Relaxed structures from a DFT study of gaseous CoFCl2; name: dichlorofluorocobalt

They can include metastable forms and fragments. An ion may have rearranged or come apart. Learned potentials proposed many of the starting structures.

The neutral form of CoFCl2 (2 Cl, 1 Co and 1 F atoms, quintet), relaxed in ωB97X-D3(BJ):
4
pbc="F F F"
Co 0.039 -0.059 -0.073
F 0.776 -1.074 -1.253
Cl 0.114 2.015 -0.252
Cl -0.929 -0.882 1.578

The cation of CoFCl2 (2 Cl, 1 Co and 1 F atoms, charge +1, quartet), relaxed in ωB97X-D3(BJ):
4
pbc="F F F"
Co -0.027 0.179 -0.761
F -1.133 0.403 -2.034
Cl 1.499 -0.138 1.027
Cl -0.339 -0.444 1.768

The anion of CoFCl2 (2 Cl, 1 Co and 1 F atoms, charge -1, quartet), relaxed in ωB97X-D3(BJ):
4
pbc="F F F"
Co 0.011 -0.056 -0.088
F 1.126 -1.073 -1.116
Cl -0.034 2.158 -0.383
Cl -1.103 -1.029 1.586
